Relaxed structures: R-3m Al4C3(0001) on Fm-3m GeTe(100)

9 cells of Al4C3(0001) on 5 of GeTe(100), with [10-10] along [001]; the film is strained by +3.1% and −0.8% in the plane and −0.2% along its normal. The learned potential PET-MAD placed the film on the substrate, for up to three pairs of terminations. DFT then relaxed up to 6 Å on each side of the interface, with the rest of the substrate held and the rest of the film rigid, and the same atoms of each slab alone.

The interface (108 Al, 81 C, 40 Ge and 40 Te atoms), relaxed in r2SCAN+rVV10:
269
Lattice="4.2036 4.2036 0 -12.6107 8.4071 0 0 0 60.48" pbc="T T F"
Te -4.203 4.084 6.917
Te 0.001 4.084 6.917
Te -8.406 8.287 6.917
Te -4.203 8.287 6.917
Te -8.406 12.491 6.917
Ge -2.101 2.268 7.089
Ge 2.103 2.268 7.089
Ge -6.304 6.472 7.089
Ge -2.101 6.472 7.089
Ge -6.304 10.676 7.089
Ge -0.004 0.091 9.752
Ge -4.208 4.295 9.752
Ge -0.004 4.295 9.752
Ge -8.411 8.499 9.752
Ge -4.208 8.499 9.752
Te -2.101 2.001 9.871
Te -6.305 6.205 9.871
Te -2.101 6.205 9.871
Te -10.508 10.408 9.871
Te -6.305 10.408 9.871
Te 0 0 12.894
Ge -2.102 2.102 12.894
Ge 2.102 2.102 12.894
Te -4.204 4.204 12.894
Te 0 4.204 12.894
Ge -6.305 6.305 12.894
Ge -2.102 6.305 12.894
Te -8.407 8.407 12.894
Te -4.204 8.407 12.894
Ge -6.305 10.509 12.894
Ge 0 0 15.866
Te -2.102 2.102 15.866
Te 2.102 2.102 15.866
Ge -4.204 4.204 15.866
Ge 0 4.204 15.866
Te -6.305 6.305 15.866
Te -2.102 6.305 15.866
Ge -8.407 8.407 15.866
Ge -4.204 8.407 15.866
Te -6.305 10.509 15.866
Te 0 0 18.839
Ge -2.102 2.102 18.839
Ge 2.102 2.102 18.839
Te -4.204 4.204 18.839
Te 0 4.204 18.839
Ge -6.305 6.305 18.839
Ge -2.102 6.305 18.839
Te -8.407 8.407 18.839
Te -4.204 8.407 18.839
Ge -6.305 10.509 18.839
Ge 0 0 21.811
Te -2.102 2.102 21.811
Te 2.102 2.102 21.811
Ge -4.204 4.204 21.811
Ge 0 4.204 21.811
Te -6.305 6.305 21.811
Te -2.102 6.305 21.811
Ge -8.407 8.407 21.811
Ge -4.204 8.407 21.811
Te -6.305 10.509 21.811
Te -4.154 4.23 24.751
Ge -2.138 6.209 24.755
Ge -10.489 10.352 24.831
Ge -6.399 10.464 24.839
Te 0.04 0.05 24.87
Ge -2.239 2.071 24.938
Te 0.045 4.243 24.929
Ge -6.284 6.102 24.926
Te -8.348 8.428 24.869
Te -4.164 8.441 24.936
Te -2.095 2.124 27.731
Ge -0.15 3.987 27.703
Te -2.168 6.21 27.704
Te -6.267 6.272 27.721
Ge -4.289 8.109 27.716
Ge -8.546 8.257 27.698
Te -10.44 10.511 27.686
Te -6.289 10.555 27.691
Ge -8.472 12.417 27.7
Ge -4.535 3.837 28.596
Al -2.08 6.279 30.542
Al -9.994 10.074 30.586
Al -6.694 10.977 30.59
Al -0.623 0.722 30.689
Al -2.84 3.016 30.678
C -4.83 3.531 30.723
Al 0.321 3.988 30.682
Al -5.346 5.52 30.681
Al -7.638 7.739 30.699
Al -4.375 8.686 30.673
C 0.738 2.106 30.946
C -1.558 4.45 30.946
C -3.91 6.805 30.941
C -9.532 8.185 30.889
C -6.255 9.099 30.95
C -8.583 11.44 30.888
C 1.694 5.346 30.992
C -7.218 5.851 30.993
Al -4.837 3.521 32.779
Al -9.516 8.206 32.831
Al -8.562 11.455 32.83
Al 0.783 2.121 32.865
Al -1.544 4.48 32.869
Al 1.711 5.371 32.904
Al -7.193 5.866 32.904
Al -3.88 6.819 32.866
Al -6.237 9.143 32.867
C -3.005 3.049 33.825
C -5.31 5.354 33.824
C -2.021 6.34 33.817
C -0.648 0.693 33.876
C 0.281 3.971 33.885
C -7.666 7.711 33.876
C -4.387 8.64 33.886
C -9.99 10.042 33.854
C -6.725 10.981 33.855
Al -1.113 2.557 34.843
Al 2.145 3.474 34.849
Al -3.509 4.852 34.835
Al -0.207 5.839 34.843
Al -9.088 6.302 34.849
Al -5.802 7.246 34.842
Al -2.521 8.151 34.843
Al -11.421 8.608 34.843
Al -8.159 9.55 34.843
C -1.127 2.563 36.756
C 2.143 3.497 36.756
C -3.462 4.898 36.756
C -0.193 5.832 36.756
C -9.067 6.299 36.756
C -5.798 7.234 36.756
C -2.528 8.168 36.756
C -11.402 8.635 36.756
C -8.133 9.569 36.756
Al -0.68 0.674 37.089
Al -3.015 3.009 37.089
Al 0.254 3.943 37.089
Al -5.351 5.344 37.089
Al -2.081 6.279 37.089
Al -7.686 7.68 37.089
Al -4.417 8.614 37.089
Al -10.021 10.015 37.089
Al -6.752 10.949 37.089
Al -1.12 2.567 38.903
Al 2.149 3.501 38.903
Al -3.456 4.903 38.903
Al -0.186 5.837 38.903
Al -9.06 6.304 38.903
Al -5.791 7.238 38.903
Al -2.522 8.172 38.903
Al -11.396 8.639 38.903
Al -8.126 9.573 38.903
C -0.674 0.679 39.236
C -3.009 3.014 39.236
C 0.26 3.948 39.236
C -5.344 5.349 39.236
C -2.075 6.284 39.236
C -7.68 7.685 39.236
C -4.41 8.619 39.236
C -10.015 10.02 39.236
C -6.746 10.954 39.236
Al -0.653 0.701 41.15
Al -2.989 3.037 41.15
Al 0.281 3.971 41.15
Al -5.324 5.372 41.15
Al -2.055 6.306 41.15
Al -7.659 7.707 41.15
Al -4.39 8.641 41.15
Al -9.995 10.043 41.15
Al -6.725 10.977 41.15
C -1.133 2.555 42.139
C 2.136 3.489 42.139
C -3.469 4.89 42.139
C -0.199 5.824 42.139
C -9.073 6.291 42.139
C -5.804 7.225 42.139
C -2.534 8.159 42.139
C -11.409 8.627 42.139
C -8.139 9.561 42.139
Al 0.722 2.074 43.129
Al -4.883 3.475 43.129
Al -1.613 4.409 43.129
Al 1.656 5.343 43.129
Al -7.218 5.81 43.129
Al -3.948 6.744 43.129
Al -9.553 8.145 43.129
Al -6.284 9.079 43.129
Al -8.619 11.415 43.129
C 0.741 2.096 45.042
C -4.863 3.497 45.042
C -1.594 4.431 45.042
C 1.675 5.365 45.042
C -7.199 5.832 45.042
C -3.929 6.766 45.042
C -9.534 8.168 45.042
C -6.265 9.102 45.042
C -8.6 11.437 45.042
Al -1.147 2.542 45.376
Al 2.122 3.476 45.376
Al -3.482 4.877 45.376
Al -0.213 5.811 45.376
Al -9.087 6.279 45.376
Al -5.818 7.213 45.376
Al -2.548 8.147 45.376
Al -11.422 8.614 45.376
Al -8.153 9.548 45.376
Al 0.748 2.1 47.19
Al -4.857 3.502 47.19
Al -1.588 4.436 47.19
Al 1.682 5.37 47.19
Al -7.192 5.837 47.19
Al -3.923 6.771 47.19
Al -9.527 8.172 47.19
Al -6.258 9.106 47.19
Al -8.593 11.442 47.19
C -1.141 2.547 47.522
C 2.129 3.481 47.522
C -3.476 4.882 47.522
C -0.207 5.817 47.522
C -9.081 6.284 47.522
C -5.812 7.218 47.522
C -2.542 8.152 47.522
C -11.416 8.619 47.522
C -8.147 9.553 47.522
Al -1.131 2.554 49.432
Al 2.138 3.488 49.432
Al -3.467 4.889 49.432
Al -0.197 5.823 49.432
Al -9.071 6.29 49.432
Al -5.802 7.224 49.432
Al -2.532 8.158 49.432
Al -11.407 8.626 49.432
Al -8.137 9.56 49.432
C 0.718 2.068 50.412
C -4.886 3.47 50.412
C -1.617 4.404 50.412
C 1.652 5.338 50.412
C -7.222 5.805 50.412
C -3.952 6.739 50.412
C -9.557 8.14 50.412
C -6.288 9.074 50.412
C -8.623 11.41 50.412
Al -0.7 0.648 51.413
Al -3.035 2.983 51.413
Al 0.234 3.917 51.413
Al -5.371 5.319 51.413
Al -2.101 6.253 51.413
Al -7.706 7.654 51.413
Al -4.436 8.588 51.413
Al -10.041 9.989 51.413
Al -6.772 10.923 51.413
C -0.693 0.659 53.356
C -3.029 2.995 53.356
C 0.241 3.929 53.356
C -5.364 5.33 53.356
C -2.095 6.264 53.356
C -7.699 7.665 53.356
C -4.43 8.599 53.356
C -10.035 10.001 53.356
C -6.765 10.935 53.356
Al 0.688 2.041 53.579
Al -4.917 3.442 53.579
Al -1.647 4.376 53.579
Al 1.622 5.31 53.579
Al -7.252 5.777 53.579
Al -3.982 6.711 53.579
Al -9.587 8.113 53.579
Al -6.318 9.047 53.579
Al -8.653 11.382 53.579

The strained slab of R-3m Al4C3(0001) alone (108 Al and 81 C atoms), relaxed in r2SCAN+rVV10:
189
Lattice="4.2036 4.2036 0 -12.6107 8.4071 0 0 0 36" pbc="T T F"
Al -0.617 0.731 6.57
Al -2.952 3.067 6.57
Al 0.317 4 6.57
Al -5.288 5.401 6.57
Al -2.019 6.336 6.57
Al -7.623 7.737 6.57
Al -4.353 8.671 6.57
Al -9.959 10.072 6.57
Al -6.689 11.007 6.57
C 0.765 2.113 6.779
C -4.84 3.514 6.779
C -1.57 4.449 6.779
C 1.699 5.383 6.779
C -7.175 5.85 6.779
C -3.906 6.784 6.779
C -9.51 8.185 6.779
C -6.24 9.12 6.779
C -8.576 11.455 6.779
Al 0.78 2.129 8.717
Al -4.825 3.53 8.717
Al -1.555 4.464 8.717
Al 1.714 5.398 8.717
Al -7.16 5.865 8.717
Al -3.89 6.799 8.717
Al -9.495 8.2 8.717
Al -6.226 9.135 8.717
Al -8.561 11.47 8.717
C -0.642 0.707 9.716
C -2.978 3.042 9.716
C 0.292 3.976 9.716
C -5.313 5.377 9.716
C -2.044 6.311 9.716
C -7.648 7.713 9.716
C -4.379 8.647 9.716
C -9.983 10.048 9.716
C -6.714 10.982 9.717
Al -1.131 2.553 10.704
Al 2.138 3.487 10.704
Al -3.467 4.888 10.704
Al -0.197 5.823 10.704
Al -9.071 6.29 10.704
Al -5.802 7.224 10.704
Al -2.533 8.158 10.704
Al -11.407 8.625 10.704
Al -8.137 9.559 10.704
C -1.119 2.567 12.616
C 2.15 3.501 12.616
C -3.455 4.902 12.616
C -0.185 5.837 12.616
C -9.059 6.304 12.616
C -5.79 7.238 12.616
C -2.521 8.172 12.616
C -11.395 8.639 12.616
C -8.125 9.573 12.616
Al -0.672 0.678 12.949
Al -3.008 3.013 12.949
Al 0.262 3.947 12.949
Al -5.343 5.349 12.949
Al -2.074 6.283 12.949
Al -7.678 7.684 12.949
Al -4.409 8.618 12.949
Al -10.014 10.019 12.949
Al -6.744 10.953 12.949
Al -1.113 2.572 14.763
Al 2.157 3.506 14.763
Al -3.448 4.907 14.763
Al -0.179 5.841 14.763
Al -9.053 6.308 14.763
Al -5.783 7.242 14.763
Al -2.514 8.176 14.763
Al -11.388 8.643 14.763
Al -8.119 9.578 14.763
C -0.666 0.683 15.096
C -3.002 3.018 15.096
C 0.268 3.953 15.096
C -5.337 5.354 15.096
C -2.067 6.288 15.096
C -7.672 7.689 15.096
C -4.403 8.623 15.096
C -10.008 10.024 15.096
C -6.738 10.959 15.096
Al -0.646 0.706 17.01
Al -2.981 3.041 17.01
Al 0.288 3.975 17.01
Al -5.316 5.376 17.01
Al -2.047 6.31 17.01
Al -7.652 7.712 17.01
Al -4.382 8.646 17.01
Al -9.987 10.047 17.01
Al -6.718 10.981 17.01
C -1.126 2.559 17.999
C 2.144 3.493 17.999
C -3.461 4.894 17.999
C -0.192 5.828 17.999
C -9.066 6.295 17.999
C -5.796 7.23 17.999
C -2.527 8.164 17.999
C -11.401 8.631 17.999
C -8.132 9.565 17.999
Al 0.73 2.078 18.989
Al -4.875 3.479 18.989
Al -1.605 4.413 18.989
Al 1.664 5.347 18.989
Al -7.21 5.814 18.989
Al -3.941 6.748 18.989
Al -9.546 8.15 18.989
Al -6.276 9.084 18.989
Al -8.611 11.419 18.989
C 0.749 2.1 20.903
C -4.856 3.501 20.903
C -1.586 4.436 20.903
C 1.683 5.37 20.903
C -7.191 5.837 20.903
C -3.922 6.771 20.903
C -9.527 8.172 20.903
C -6.257 9.106 20.903
C -8.592 11.441 20.903
Al -1.139 2.546 21.236
Al 2.13 3.48 21.236
Al -3.475 4.882 21.236
Al -0.205 5.816 21.236
Al -9.08 6.283 21.236
Al -5.81 7.217 21.236
Al -2.541 8.151 21.236
Al -11.415 8.618 21.236
Al -8.145 9.552 21.236
Al 0.755 2.105 23.05
Al -4.849 3.506 23.05
Al -1.58 4.44 23.05
Al 1.69 5.374 23.05
Al -7.185 5.841 23.05
Al -3.915 6.775 23.05
Al -9.52 8.176 23.05
Al -6.25 9.111 23.05
Al -8.586 11.446 23.05
C -1.133 2.551 23.382
C 2.136 3.486 23.382
C -3.469 4.887 23.382
C -0.199 5.821 23.382
C -9.073 6.288 23.382
C -5.804 7.222 23.382
C -2.534 8.156 23.382
C -11.409 8.623 23.382
C -8.139 9.557 23.382
Al -1.124 2.558 25.292
Al 2.146 3.492 25.292
Al -3.459 4.893 25.292
Al -0.19 5.827 25.292
Al -9.064 6.295 25.292
Al -5.794 7.229 25.292
Al -2.525 8.163 25.292
Al -11.399 8.63 25.292
Al -8.13 9.564 25.292
C 0.726 2.073 26.272
C -4.879 3.474 26.272
C -1.609 4.408 26.272
C 1.66 5.342 26.272
C -7.214 5.809 26.272
C -3.945 6.743 26.272
C -9.55 8.145 26.272
C -6.28 9.079 26.272
C -8.615 11.414 26.272
Al -0.692 0.652 27.273
Al -3.028 2.987 27.273
Al 0.242 3.922 27.273
Al -5.363 5.323 27.273
Al -2.094 6.257 27.273
Al -7.698 7.658 27.273
Al -4.429 8.592 27.273
Al -10.034 9.993 27.273
Al -6.764 10.928 27.273
C -0.686 0.664 29.216
C -3.021 2.999 29.216
C 0.248 3.933 29.216
C -5.356 5.334 29.216
C -2.087 6.268 29.216
C -7.692 7.67 29.216
C -4.422 8.604 29.216
C -10.027 10.005 29.216
C -6.758 10.939 29.216
Al 0.696 2.045 29.439
Al -4.909 3.446 29.439
Al -1.64 4.38 29.439
Al 1.63 5.315 29.439
Al -7.244 5.782 29.439
Al -3.975 6.716 29.439
Al -9.58 8.117 29.439
Al -6.31 9.051 29.439
Al -8.646 11.386 29.439
